Relaxed structures: MoTeSe on MgAl2Se4

In the stack, the two sheets are strained by up to about 3% to share a cell.

The stack (Al6Mg3Mo4Se16Te4), relaxed in r2SCAN+rVV10:
33
Lattice="6.7757 0 0 -3.3879 5.868 0 0 0 30.6049" pbc="T T F"
Se 0 0 7.019
Se 3.388 1.956 7.018
Se 0 3.912 7.019
Al 2.259 0 8.063
Al -1.129 1.956 8.063
Al 2.259 3.912 8.063
Se 2.259 0 10.352
Se -1.129 1.956 10.352
Se 2.26 3.912 10.352
Mg 0 0 11.782
Mg 3.388 1.956 11.783
Mg 0 3.912 11.782
Se 1.128 1.957 13.22
Se -2.257 3.913 13.222
Se 1.131 5.867 13.222
Al 1.125 1.955 15.512
Al -2.256 3.916 15.515
Al 1.132 5.864 15.514
Se 3.385 1.954 16.534
Se 0.003 0.002 16.56
Se 0.002 3.912 16.56
Se 0.311 2.123 20.129
Se -1.386 5.062 20.128
Se 2 5.057 20.13
Se 3.701 2.128 20.15
Mo 0.308 0.169 21.75
Mo 3.696 0.168 21.754
Mo -1.379 3.107 21.754
Mo 2.001 3.104 21.754
Te 0.31 2.124 23.62
Te 3.698 2.126 23.619
Te -1.386 5.061 23.619
Te 2.003 5.06 23.619
